Relaxed point defects in Ba2WO5 (Pnma)

Each is one defect in a periodic cell, named by the atoms that it adds and removes. Nearby atoms may have rearranged, and its site needn't be the most stable one. Unless it was free, the lattice is the bulk crystal's, which may come from another functional.

K in place of one Ba atom (Ba31KO80W16, charge +1), loosely relaxed in r2SCAN:
128
Lattice="-7.4207 -11.4725 0 7.4207 -11.4725 0 -7.4207 0 11.5354" pbc="T T T"
O -0.035 -14.327 0.014
O 0.028 -11.467 0.007
O -0.01 -8.61 -0.001
O 0.101 -17.212 0.084
O -0.042 -19.962 0.232
W 1.443 -18.515 0.659
W -6.112 -12.905 0.771
W 1.34 -12.852 0.76
W 1.279 -7.169 0.77
Ba -2.628 -18.634 0.865
O -2.047 -15.83 1.009
Ba -2.424 -12.884 0.976
Ba 5.028 -12.936 1.016
O -2.066 -10.055 1.03
O 5.314 -10.083 0.961
Ba -2.334 -7.165 1.008
O -2.069 -4.314 1.048
O -5.012 -14.281 1.304
O 2.385 -14.267 1.313
O -5.05 -11.538 1.341
O 2.439 -11.513 1.323
O 2.366 -8.545 1.339
O -4.968 -8.427 1.292
O 2.352 -5.79 1.35
O -0.134 -19.34 1.631
O 2.309 -17.219 1.557
O -7.257 -13.013 2.227
O 0.216 -12.887 2.259
O 0.157 -7.187 2.26
Ba 0.146 -15.626 2.496
Ba 0.156 -10.039 2.509
Ba 0.154 -4.3 2.487
K -7.307 -10.252 2.584
Ba -3.562 -15.761 3.275
Ba -3.637 -10.016 3.27
Ba 3.938 -10.035 3.301
Ba -3.543 -4.295 3.342
O -3.518 -18.662 3.493
O -3.546 -12.874 3.503
O 3.889 -12.91 3.54
O -3.531 -7.178 3.529
O -1.258 -17.301 4.312
O -1.286 -20.014 4.435
O -1.35 -14.264 4.382
O -1.323 -11.506 4.42
O -1.318 -8.56 4.448
O -1.325 -5.801 4.436
O -8.745 -11.548 4.485
O -1.323 -2.819 4.456
O -5.767 -15.776 4.726
O 1.688 -10.039 4.735
Ba -6.147 -12.87 4.779
Ba 1.312 -12.882 4.844
O -5.767 -10.022 4.786
Ba -6.119 -7.207 4.812
Ba 1.323 -7.164 4.782
O -5.789 -4.305 4.752
W -2.366 -18.636 4.957
W -2.406 -12.875 4.983
W -2.394 -7.184 5.009
W -2.4 -1.443 5.032
O -3.66 -17.182 5.719
O -3.726 -14.32 5.741
O -3.682 -20.067 5.767
O -3.697 -11.463 5.772
O -3.706 -8.586 5.786
O -3.714 -5.737 5.775
O -3.721 -2.88 5.787
O -3.725 -0.015 5.8
W -5.022 -21.494 6.54
W -5.008 -15.751 6.508
W -5.032 -10.036 6.548
W -5.019 -4.316 6.542
Ba -8.717 -15.775 6.748
Ba -1.279 -15.776 6.669
Ba -8.727 -10.026 6.732
O -1.614 -18.6 6.759
O -9.08 -12.934 6.83
O -1.631 -12.917 6.767
Ba -1.309 -10.04 6.769
O -1.635 -7.164 6.807
O -6.097 -20.109 7.09
O -6.053 -17.152 7.094
O -6.101 -14.401 7.099
O -6.088 -11.417 7.138
O 1.294 -11.37 7.141
O -6.088 -8.648 7.14
O -6.097 -5.699 7.104
O -6.097 -2.938 7.128
O -3.857 -15.758 7.984
O -11.304 -10.015 8.021
O -3.866 -10.035 8.016
O -3.896 -4.317 8.034
Ba -3.823 -18.616 8.184
Ba -11.294 -12.903 8.243
Ba -3.856 -12.897 8.195
Ba -3.849 -7.174 8.245
Ba -7.581 -18.596 8.997
Ba -0.138 -12.979 9.045
Ba -7.573 -12.876 9.044
Ba -7.575 -7.152 9.042
O -7.523 -15.795 9.344
O -7.599 -10.04 9.291
O -7.655 -4.339 9.26
O 0.01 -9.751 9.572
O -2.312 -11.452 10.004
O -9.718 -17.159 10.168
O -9.816 -14.4 10.168
O -2.408 -14.391 10.225
O -9.797 -11.418 10.206
O -9.819 -8.662 10.205
O -2.376 -8.715 10.182
O -9.856 -5.675 10.237
O -5.28 -18.576 10.502
Ba -4.952 -15.66 10.519
O -12.787 -12.904 10.503
O -5.355 -12.907 10.492
Ba -5.042 -10.02 10.535
O -5.336 -7.172 10.523
Ba -12.342 -10.076 10.608
Ba -5.044 -4.297 10.558
W -8.728 -15.722 10.769
W -1.361 -10.137 10.784
W -8.733 -10.023 10.771
W -8.754 -4.303 10.777
O -0.06 -11.542 11.514
O -7.441 -5.774 11.525
O -7.408 -2.929 11.499

K in place of one Ba atom (Ba31KO80W16, atomic moments summing to 0.8 μB), loosely relaxed in r2SCAN:
128
Lattice="-7.4207 -11.4725 0 7.4207 -11.4725 0 -7.4207 0 11.5354" pbc="T T T"
O 0.008 -14.331 0.005
O 0.023 -11.47 0.002
O 0.007 -8.619 0.005
O 0.004 -5.762 0.002
W 1.397 -18.598 0.763
W -6.111 -12.889 0.779
W 1.34 -12.894 0.76
W 1.329 -7.172 0.761
Ba -2.457 -18.626 0.966
O -2.056 -15.785 1.024
Ba -2.397 -12.911 0.97
Ba 5.035 -12.931 1.002
O -2.055 -10.056 1.033
O 5.373 -10.02 0.996
Ba -2.346 -7.167 0.994
O -2.062 -4.312 1.039
O -5.031 -14.281 1.326
O 2.415 -14.275 1.324
O -5.033 -11.536 1.344
O 2.428 -11.524 1.319
O 2.41 -8.551 1.321
O -4.933 -8.483 1.29
O 2.402 -5.796 1.337
O 2.374 -17.217 1.409
O 0.115 -18.77 2.112
O -7.265 -12.982 2.227
O 0.214 -12.903 2.253
O 0.203 -7.19 2.253
Ba 0.153 -15.738 2.47
K -7.279 -10.077 2.547
Ba 0.166 -10.047 2.484
Ba 0.16 -4.3 2.47
Ba -3.554 -15.761 3.288
Ba -3.606 -10.036 3.273
Ba 3.936 -10.042 3.315
Ba -3.546 -4.301 3.313
O -3.526 -18.661 3.515
O -3.54 -12.893 3.51
O 3.892 -12.896 3.529
O -3.544 -7.171 3.514
O -1.304 -17.28 4.399
O -1.337 -14.272 4.402
O -1.32 -11.518 4.424
O -1.326 -8.559 4.425
O -1.33 -5.807 4.415
O -1.326 -2.817 4.44
O -1.316 -20.013 4.484
O -8.744 -11.544 4.483
O -5.774 -15.772 4.719
O 1.677 -10.048 4.726
O -5.781 -4.306 4.725
Ba -6.157 -12.858 4.764
Ba 1.3 -12.904 4.816
O -5.762 -10.033 4.771
Ba -6.161 -7.218 4.757
Ba 1.307 -7.166 4.795
W -2.397 -18.636 5.004
W -2.402 -12.888 4.993
W -2.406 -7.185 4.994
W -2.402 -1.444 5.023
O -3.708 -17.197 5.748
O -3.716 -20.07 5.781
O -3.717 -14.337 5.754
O -3.702 -11.474 5.771
O -3.707 -8.594 5.771
O -3.713 -5.733 5.764
O -3.725 -2.873 5.77
O -3.728 -0.011 5.796
W -5.037 -21.505 6.536
W -5.032 -15.752 6.511
W -5.038 -10.035 6.54
W -5.038 -4.325 6.521
Ba -8.731 -15.779 6.728
Ba -1.305 -15.77 6.704
Ba -1.316 -10.038 6.749
O -1.661 -18.61 6.81
O -9.087 -12.933 6.826
O -1.642 -12.914 6.786
Ba -8.743 -10.04 6.75
O -1.65 -7.166 6.79
O -6.122 -20.126 7.08
O -6.1 -17.138 7.09
O -6.113 -14.384 7.079
O -6.095 -11.415 7.131
O 1.283 -11.39 7.126
O -6.099 -8.654 7.125
O -6.117 -5.7 7.081
O -6.112 -2.942 7.101
O -3.899 -15.766 8.002
O -11.326 -10.026 8.024
O -3.871 -10.031 8.01
O -3.912 -4.315 8.016
Ba -3.873 -18.625 8.227
Ba -11.301 -12.922 8.243
Ba -3.873 -12.907 8.209
Ba -3.871 -7.173 8.231
Ba -7.589 -18.591 9.005
Ba -0.137 -12.959 9.052
Ba -7.574 -12.909 9.058
Ba -7.579 -7.156 9.056
O -7.588 -15.745 9.275
O -7.592 -10.038 9.287
O -7.627 -4.332 9.265
O -0.023 -9.841 9.445
O -2.333 -11.437 10.073
O -9.78 -17.157 10.184
O -9.805 -14.404 10.201
O -2.401 -14.401 10.205
O -9.791 -11.42 10.194
O -9.804 -8.666 10.205
O -2.363 -8.695 10.195
O -9.824 -5.683 10.22
O -5.382 -18.644 10.496
O -12.784 -12.92 10.509
O -5.346 -12.909 10.492
Ba -5.038 -10.035 10.538
O -5.351 -7.179 10.499
Ba -4.996 -15.742 10.551
Ba -12.334 -10.071 10.593
Ba -5.005 -4.296 10.57
W -8.713 -15.774 10.767
W -1.344 -10.105 10.799
W -8.719 -10.038 10.775
W -8.735 -4.298 10.774
O -7.388 -20.086 11.533
O -7.385 -17.186 11.518
O -0.036 -11.528 11.507
O -7.42 -2.914 11.507

K in place of one Ba atom (Ba79KO200W40, charge -1), relaxed in r2SCAN:
320
Lattice="-7.4207 11.4725 -11.5354 -7.4207 11.4725 11.5354 7.4207 17.2087 0" pbc="T T T"
W -6.109 15.743 -10.763
Ba -2.411 21.514 -10.573
O -2.07 24.359 -10.505
O -4.997 14.414 -10.204
O -5.034 17.154 -10.219
O -5.03 20.142 -10.196
O -7.241 15.852 -9.299
O 0.181 27.178 -9.298
Ba 0.16 24.384 -9.074
K -7.275 12.906 -9.027
Ba -3.618 12.907 -8.261
Ba -3.565 18.632 -8.25
Ba -3.553 24.377 -8.242
O -3.537 15.777 -8.017
O -3.533 21.51 -8.016
O -3.521 27.249 -8.007
O -8.73 14.421 -7.057
O -1.327 17.147 -7.109
O -8.742 17.166 -7.087
O -1.323 20.13 -7.109
O -1.323 22.88 -7.104
O -1.324 25.857 -7.09
O -1.312 28.603 -7.057
Ba -6.149 10.083 -6.766
Ba -6.149 15.73 -6.765
O -5.774 18.644 -6.803
O -5.776 24.373 -6.797
O 1.648 24.377 -6.806
O -5.766 12.906 -6.748
Ba -6.12 21.507 -6.738
Ba 1.3 21.515 -6.739
W -9.813 15.785 -6.516
W -2.404 15.766 -6.534
W -2.401 21.504 -6.533
W -2.394 27.237 -6.516
O -3.711 8.601 -5.77
O -3.705 11.465 -5.758
O -3.704 14.35 -5.759
O -3.71 17.214 -5.766
O -3.712 20.077 -5.768
O -3.714 22.942 -5.764
O -3.724 25.806 -5.762
O -3.709 28.677 -5.75
O -3.708 31.556 -5.754
W -5.032 12.905 -4.984
W -5.032 18.628 -5.01
W 2.395 18.646 -5.003
W -5.029 24.375 -5
W 2.388 24.393 -5.012
W -5.023 30.116 -5.007
Ba -1.312 12.908 -4.801
Ba -8.723 18.649 -4.79
Ba -1.309 18.638 -4.801
Ba -8.722 24.38 -4.797
Ba -1.305 24.37 -4.792
Ba -1.307 30.115 -4.789
O -1.642 10.032 -4.741
O -9.083 15.799 -4.71
O -1.64 15.783 -4.739
O -9.073 21.518 -4.735
O -1.65 21.507 -4.735
O -1.662 27.223 -4.71
O -6.092 11.527 -4.391
O -6.092 14.284 -4.392
O 1.323 14.285 -4.429
O -6.108 17.257 -4.439
O 1.321 17.269 -4.428
O -6.105 20.01 -4.434
O 1.318 20.021 -4.43
O -6.106 22.998 -4.429
O 1.316 23.01 -4.437
O -6.108 25.75 -4.428
O 1.312 25.764 -4.441
O -6.109 28.743 -4.44
O -6.11 31.489 -4.444
O -3.9 7.172 -3.524
O -3.864 12.908 -3.516
O -11.319 18.649 -3.516
O -3.899 18.643 -3.519
O 3.527 18.646 -3.518
O -3.898 24.374 -3.513
O -3.9 30.118 -3.513
Ba -3.86 10.036 -3.292
Ba -3.861 15.773 -3.295
Ba -11.291 21.513 -3.288
Ba -3.868 21.502 -3.298
Ba 3.557 21.52 -3.298
Ba -3.874 27.244 -3.289
Ba -3.876 32.986 -3.287
Ba -0.157 10.038 -2.472
Ba -7.573 15.775 -2.472
Ba -0.152 15.777 -2.474
Ba -7.572 21.51 -2.476
Ba -0.153 21.51 -2.475
Ba -7.575 27.246 -2.475
Ba -0.156 27.244 -2.471
Ba -7.578 32.989 -2.471
O -0.199 7.2 -2.269
O -0.178 12.917 -2.25
O -7.603 12.906 -2.244
O -7.587 18.637 -2.244
O -0.171 18.646 -2.246
O -7.592 24.377 -2.246
O -0.174 24.382 -2.245
O -7.592 30.111 -2.25
O 5.058 17.269 -1.367
O -9.798 20.017 -1.35
O 5.054 20.018 -1.363
O -2.406 5.798 -1.341
O -2.396 8.55 -1.331
O -2.388 11.539 -1.335
O -2.384 14.291 -1.334
O -9.805 17.267 -1.342
O -2.382 17.271 -1.337
O -2.382 20.02 -1.337
O -9.804 23.001 -1.348
O -2.384 23.001 -1.34
O -9.804 25.754 -1.349
O -2.389 25.751 -1.336
O -9.802 28.737 -1.35
O -2.392 28.74 -1.335
O -2.39 31.491 -1.336
O -5.36 10.04 -1.023
O 2.063 10.051 -1.031
Ba -5.007 12.908 -0.972
Ba 2.421 12.908 -0.963
O -5.355 15.776 -1.025
O 2.065 15.784 -1.029
Ba -5.005 18.643 -0.965
Ba 2.427 18.647 -0.963
O -12.774 21.482 -1.038
O -5.356 21.511 -1.029
O 2.063 21.514 -1.029
Ba -12.446 24.38 -0.959
Ba -5.01 24.376 -0.964
Ba 2.425 24.383 -0.961
O -5.358 27.242 -1.028
Ba -5.015 30.114 -0.964
O -5.356 32.974 -1.029
Ba -5.028 35.866 -0.96
W -1.314 7.161 -0.767
W -1.308 12.912 -0.764
W -8.73 18.641 -0.767
W -1.304 18.645 -0.762
W 6.119 18.644 -0.757
W -8.734 24.378 -0.767
W -1.309 24.376 -0.763
W -8.732 30.115 -0.769
W -1.315 30.115 -0.762
O 0.011 2.909 -0.014
O -0.012 5.773 -0.027
O -0.001 8.624 -0.005
O 0.001 11.485 0
O -7.42 14.34 0.004
O 0.007 14.349 0.002
O -7.417 17.207 0.004
O 0.007 17.215 0.004
O -7.416 20.075 0.001
O 0.007 20.079 0.003
O -7.419 22.943 0
O 0.003 22.947 0.004
O -7.419 25.809 0.002
O -0.003 25.816 0.005
O -7.418 28.676 -0.001
O -0.003 28.682 0.004
O -7.419 31.54 -0.001
O -7.42 34.401 -0.004
O -7.436 37.254 -0.022
O -7.405 40.119 -0.018
W -6.109 10.041 0.77
W 1.311 10.04 0.763
W -6.105 15.776 0.769
W 1.326 15.78 0.769
W -13.528 21.543 0.773
W -6.107 21.511 0.767
W 1.325 21.512 0.769
W -6.11 27.244 0.768
W -6.11 32.984 0.765
Ba -2.366 4.289 0.98
O -2.07 7.188 1.031
Ba -2.404 10.037 0.965
O -2.06 12.918 1.033
Ba -9.834 15.777 0.969
Ba -2.399 15.779 0.971
Ba 5.054 15.79 0.981
O -9.48 18.641 1.026
O -2.055 18.647 1.034
O 5.365 18.641 0.994
Ba -9.845 21.506 0.962
Ba -2.403 21.511 0.97
O -9.486 24.376 1.024
O -2.062 24.376 1.033
Ba -2.411 27.246 0.97
Ba -9.847 27.251 0.96
O -9.483 30.11 1.024
O -2.063 30.116 1.034
O -5.036 8.665 1.349
O -5.034 11.418 1.343
O 2.387 11.418 1.341
O -5.03 14.4 1.342
O 2.397 14.403 1.345
O -5.029 17.152 1.345
O 2.402 17.154 1.344
O -12.456 20.132 1.319
O -5.029 20.136 1.341
O 2.402 20.14 1.344
O -12.413 22.871 1.328
O -5.03 22.886 1.342
O 2.394 22.89 1.345
O -5.032 25.869 1.344
O -5.032 28.619 1.342
O -5.033 31.604 1.34
O -5.029 34.353 1.342
O 0.177 10.05 2.248
O 0.186 15.781 2.25
O -7.24 21.509 2.25
O 0.184 21.511 2.249
O -7.243 32.972 2.249
O -7.241 15.774 2.252
O -7.244 27.243 2.25
O 0.175 27.251 2.252
Ba 0.162 7.167 2.46
Ba -7.267 12.91 2.478
Ba 0.158 12.91 2.474
Ba -7.267 18.646 2.476
Ba 0.174 18.646 2.478
Ba -7.281 24.379 2.479
Ba 0.155 24.38 2.476
Ba -7.27 30.113 2.474
Ba -3.55 7.172 3.294
Ba -3.552 12.909 3.292
Ba -3.55 18.646 3.293
Ba 3.947 18.644 3.3
Ba -10.985 18.654 3.286
Ba -3.559 24.381 3.293
Ba -3.559 30.118 3.294
O -3.531 10.041 3.52
O -3.526 15.778 3.518
O -10.959 21.512 3.518
O -3.529 21.51 3.517
O 3.903 21.512 3.527
O -3.533 27.253 3.519
O -3.531 32.98 3.516
O -1.319 8.669 4.431
O -1.323 11.419 4.431
O -8.743 14.399 4.432
O -1.317 14.403 4.429
O -8.74 17.15 4.422
O -1.316 17.153 4.431
O -8.748 20.141 4.422
O -1.315 20.138 4.428
O -8.744 22.89 4.424
O -1.32 22.889 4.425
O -8.743 25.87 4.425
O -1.323 25.876 4.423
O -1.321 28.629 4.431
O -5.769 12.91 4.73
O -5.769 18.646 4.734
O 1.682 18.644 4.722
O -5.773 24.381 4.735
O 1.647 24.388 4.734
O -5.775 30.113 4.737
Ba -6.118 10.04 4.796
Ba -6.116 15.778 4.797
Ba 1.313 15.776 4.796
Ba -6.122 21.513 4.799
Ba 1.315 21.511 4.794
Ba -6.126 27.249 4.801
W -2.397 10.041 5.004
W -9.818 15.779 5.001
W -2.393 15.777 5.003
W -9.824 21.52 5
W -2.394 21.512 5
W -2.397 27.252 5.002
O -3.711 8.61 5.77
O -3.711 11.477 5.767
O -3.708 14.343 5.765
O -11.131 17.207 5.763
O -3.708 17.211 5.765
O -3.706 20.078 5.764
O -3.71 22.947 5.762
O 3.697 22.954 5.771
O -3.711 25.815 5.765
O -3.711 28.684 5.768
O -3.714 31.55 5.767
W -5.025 12.909 6.529
W -5.022 18.646 6.532
W -5.025 24.381 6.531
W 2.392 24.381 6.534
Ba -8.729 18.648 6.73
Ba -1.3 18.645 6.74
Ba -1.302 24.382 6.733
O -9.069 15.776 6.795
O -1.651 15.777 6.8
O -1.651 21.515 6.796
O -1.649 27.249 6.795
Ba -1.301 30.119 6.751
O -6.104 11.534 7.096
O -6.102 14.286 7.094
O -6.098 17.272 7.104
O -6.094 20.025 7.103
O -6.099 23.005 7.105
O 1.313 23.006 7.102
O 1.315 25.759 7.102
O -3.895 12.91 8.015
O -3.887 18.646 8.013
O -3.888 24.38 8.012
Ba -3.869 15.775 8.247
Ba -3.864 21.515 8.247
Ba -3.86 27.248 8.242
Ba -7.57 15.776 9.065
Ba -0.148 27.248 9.066
O -7.557 12.912 9.302
O -0.197 24.356 9.269
O -2.386 20.015 10.188
O -2.392 23.001 10.2
O -2.406 25.753 10.196
O -5.353 15.801 10.497
Ba -5.027 18.63 10.573
W -1.314 24.391 10.769

One O vacancy (Ba32O79W16, charge +2), loosely relaxed in r2SCAN:
127
Lattice="-7.4207 -11.4725 0 7.4207 -11.4725 0 -7.4207 0 11.5354" pbc="T T T"
O -0.109 -20.103 0.016
O -0.03 -14.329 0
O 0.002 -11.472 -0.001
O -0.02 -5.731 0.009
W 1.331 -18.584 0.771
W -6.024 -13.045 0.782
W 1.312 -12.898 0.76
W 1.348 -7.199 0.751
Ba 4.888 -12.958 0.947
Ba -2.402 -18.566 1.03
Ba -2.327 -12.888 1.027
O 5.503 -10.245 0.995
O -2.059 -10.027 1.034
Ba -2.39 -7.191 1
O -2.028 -4.259 1.026
O -2.047 -15.801 1.054
O 2.428 -17.248 1.327
O 2.377 -14.287 1.325
O -5.154 -11.494 1.303
O 2.399 -11.529 1.316
O 2.456 -8.551 1.289
O -5.071 -8.531 1.34
O 2.395 -5.792 1.306
O -4.94 -14.318 1.425
O -7.372 -12.685 1.989
O 0.177 -18.623 2.239
O 0.189 -12.897 2.25
O 0.223 -7.182 2.244
Ba 0.164 -15.753 2.496
Ba -7.233 -9.975 2.55
Ba 0.162 -10.034 2.494
Ba 0.142 -4.393 2.503
Ba -3.549 -15.788 3.337
Ba -3.576 -10.039 3.291
Ba 3.87 -10.049 3.294
Ba -3.561 -4.303 3.301
O -3.556 -18.645 3.524
O -3.566 -12.883 3.514
O 3.869 -12.898 3.523
O -3.551 -7.18 3.52
O -1.341 -20.027 4.412
O -1.333 -17.277 4.413
O -1.349 -14.279 4.392
O -8.739 -11.525 4.425
O -1.337 -11.522 4.405
O -1.328 -8.555 4.411
O -1.333 -5.801 4.395
O -1.309 -2.788 4.384
O 1.657 -10.028 4.747
O -5.777 -4.299 4.749
O -5.786 -15.771 4.756
Ba -6.137 -12.899 4.81
Ba 1.299 -12.901 4.804
O -5.78 -10.04 4.765
Ba -6.124 -7.159 4.826
Ba 1.3 -7.181 4.837
W -2.409 -18.649 5.001
W -2.412 -12.898 4.984
W -2.401 -7.179 4.991
W -2.398 -1.428 4.989
O -3.724 -20.067 5.777
O -3.711 -17.206 5.773
O -3.72 -14.332 5.762
O -3.709 -11.472 5.767
O -3.7 -8.613 5.771
O -3.708 -5.738 5.76
O -3.697 -2.876 5.756
O -3.71 0 5.766
W -5.023 -21.516 6.545
W -5.019 -15.765 6.543
W -5.009 -10.046 6.548
W -5.011 -4.295 6.533
Ba -8.72 -15.763 6.697
Ba -1.295 -15.786 6.706
Ba -8.719 -10.043 6.73
Ba -1.284 -10.045 6.723
O -1.643 -18.646 6.785
O -9.077 -12.916 6.787
O -1.64 -12.905 6.767
O -1.633 -7.173 6.777
O -6.086 -17.143 7.138
O -6.092 -14.39 7.123
O -6.083 -11.422 7.127
O 1.319 -11.419 7.109
O -6.071 -8.666 7.141
O -6.085 -5.668 7.121
O -6.08 -2.918 7.122
O -6.112 -20.158 7.152
O -3.868 -15.763 8.013
O -3.855 -10.06 8.019
O -11.289 -10.048 8.011
O -3.863 -4.3 8.009
Ba -3.86 -18.641 8.232
Ba -11.289 -12.895 8.24
Ba -3.844 -12.905 8.242
Ba -3.87 -7.158 8.196
Ba -7.561 -18.55 9.031
Ba -0.186 -12.97 8.984
Ba -7.581 -12.91 9.039
Ba -7.582 -7.192 9.036
O -7.641 -15.763 9.289
O -7.606 -10.048 9.283
O -7.596 -4.323 9.295
O -0.042 -10.271 9.554
O -2.473 -8.626 10.105
O -9.814 -17.153 10.228
O -9.874 -14.393 10.244
O -2.347 -14.413 10.193
O -9.816 -11.416 10.217
O -2.271 -11.447 10.229
O -9.795 -8.657 10.207
O -9.847 -5.697 10.205
O -5.391 -18.687 10.506
Ba -5.031 -15.754 10.533
O -5.359 -12.919 10.5
O -12.919 -12.705 10.538
Ba -5.091 -10.056 10.506
O -5.372 -7.145 10.479
Ba -5.016 -4.378 10.504
Ba -12.305 -9.988 10.589
W -8.766 -15.745 10.783
W -8.729 -10.045 10.773
W -1.394 -9.902 10.752
W -8.749 -4.362 10.762
O -7.398 -17.213 11.525
O -7.39 -8.616 11.534
O -7.311 -2.839 11.517

One Ba vacancy (Ba31O80W16, charge -2), loosely relaxed in r2SCAN:
127
Lattice="-7.4207 -11.4725 0 7.4207 -11.4725 0 -7.4207 0 11.5354" pbc="T T T"
O 0.018 -14.318 0.002
O 0.011 -11.46 0.01
O 0.01 -8.617 0.011
O 0.017 -5.758 0.003
W 1.317 -18.694 0.771
W -6.107 -12.855 0.771
W 1.338 -12.9 0.764
W 1.339 -7.179 0.765
Ba -2.336 -18.684 1
O -2.064 -15.756 1.032
Ba -2.41 -12.925 0.961
Ba 5.083 -12.867 0.998
O -2.059 -10.039 1.047
O 5.392 -10.036 0.977
Ba -2.41 -7.155 0.962
O -2.065 -4.32 1.032
O 2.387 -17.259 1.304
O -5.037 -14.29 1.304
O 2.41 -14.273 1.348
O -4.949 -11.567 1.3
O 2.423 -11.526 1.327
O 2.422 -8.552 1.328
O -4.947 -8.51 1.299
O 2.41 -5.805 1.348
O 0.181 -18.508 2.217
O -7.243 -13.038 2.217
O 0.205 -12.881 2.253
O 0.206 -7.194 2.254
Ba 0.17 -15.772 2.453
Ba 0.18 -10.038 2.487
Ba 0.17 -4.305 2.452
Ba -3.713 -10.038 3.234
Ba -3.551 -15.748 3.28
Ba 4.094 -10.038 3.317
Ba -3.553 -4.329 3.28
O -3.487 -18.672 3.523
O -3.545 -12.888 3.514
O 3.934 -12.881 3.524
O -3.546 -7.191 3.514
O -1.344 -14.262 4.412
O -1.315 -11.516 4.437
O -1.318 -8.565 4.437
O -1.342 -5.818 4.411
O -1.315 -17.248 4.459
O -1.317 -2.832 4.458
O -1.302 -19.984 4.581
O -8.725 -11.567 4.579
O -5.775 -15.779 4.696
Ba -6.213 -12.776 4.707
O 1.74 -10.04 4.683
Ba -6.212 -7.302 4.705
O -5.774 -4.301 4.697
Ba 1.319 -12.912 4.779
O -5.771 -10.04 4.829
Ba 1.321 -7.168 4.779
W -2.404 -18.609 5.049
W -2.41 -12.873 4.997
W -2.41 -7.205 4.996
W -2.404 -1.471 5.05
O -3.711 -20.065 5.812
O -3.739 -17.208 5.757
O -3.721 -14.354 5.755
O -11.133 -11.489 5.812
O -3.706 -11.488 5.784
O -3.708 -8.594 5.786
O -3.719 -5.727 5.756
O -3.739 -2.873 5.757
W -5.041 -21.511 6.51
W -5.06 -15.727 6.498
W -5.06 -4.35 6.498
W -5.049 -10.038 6.571
Ba -8.738 -15.799 6.738
Ba -1.318 -15.749 6.738
O -1.658 -12.922 6.797
Ba -8.769 -10.04 6.793
Ba -1.326 -10.039 6.768
O -1.658 -7.161 6.796
O -1.686 -18.573 6.869
O -9.106 -12.979 6.869
O -6.143 -14.359 7.045
O -6.141 -5.719 7.045
O -6.147 -20.142 7.051
O -6.134 -17.121 7.064
O 1.273 -11.409 7.05
O -6.132 -2.958 7.067
O -6.089 -11.422 7.176
O -6.09 -8.657 7.175
O -3.946 -15.762 8.006
O -11.37 -10.041 8.033
O -3.85 -10.041 8.024
O -3.945 -4.32 8.006
Ba -3.872 -12.91 8.235
Ba -3.872 -7.168 8.237
Ba -3.902 -18.612 8.25
Ba -11.321 -12.94 8.251
Ba -7.569 -18.652 9.052
Ba -7.59 -12.922 9.077
Ba -0.15 -12.899 9.052
Ba -7.589 -7.157 9.078
O -7.62 -15.731 9.258
O -7.598 -10.038 9.299
O -0.098 -10.038 9.313
O -7.619 -4.348 9.259
O -9.823 -17.155 10.191
O -9.811 -14.401 10.207
O -2.401 -14.394 10.191
O -9.806 -11.413 10.203
O -2.338 -11.411 10.162
O -9.806 -8.664 10.203
O -2.335 -8.663 10.161
O -9.811 -5.676 10.208
O -5.364 -18.579 10.487
O -12.785 -12.967 10.487
O -5.348 -12.887 10.499
O -5.349 -7.188 10.5
Ba -4.999 -15.786 10.587
Ba -12.444 -10.039 10.591
Ba -4.99 -10.037 10.566
Ba -4.999 -4.291 10.588
W -8.725 -15.799 10.767
W -8.728 -10.038 10.789
W -1.284 -10.038 10.791
W -8.725 -4.278 10.767
O -7.389 -20.006 11.499
O -7.438 -17.157 11.492
O -7.438 -2.918 11.492
O -7.392 -0.069 11.498
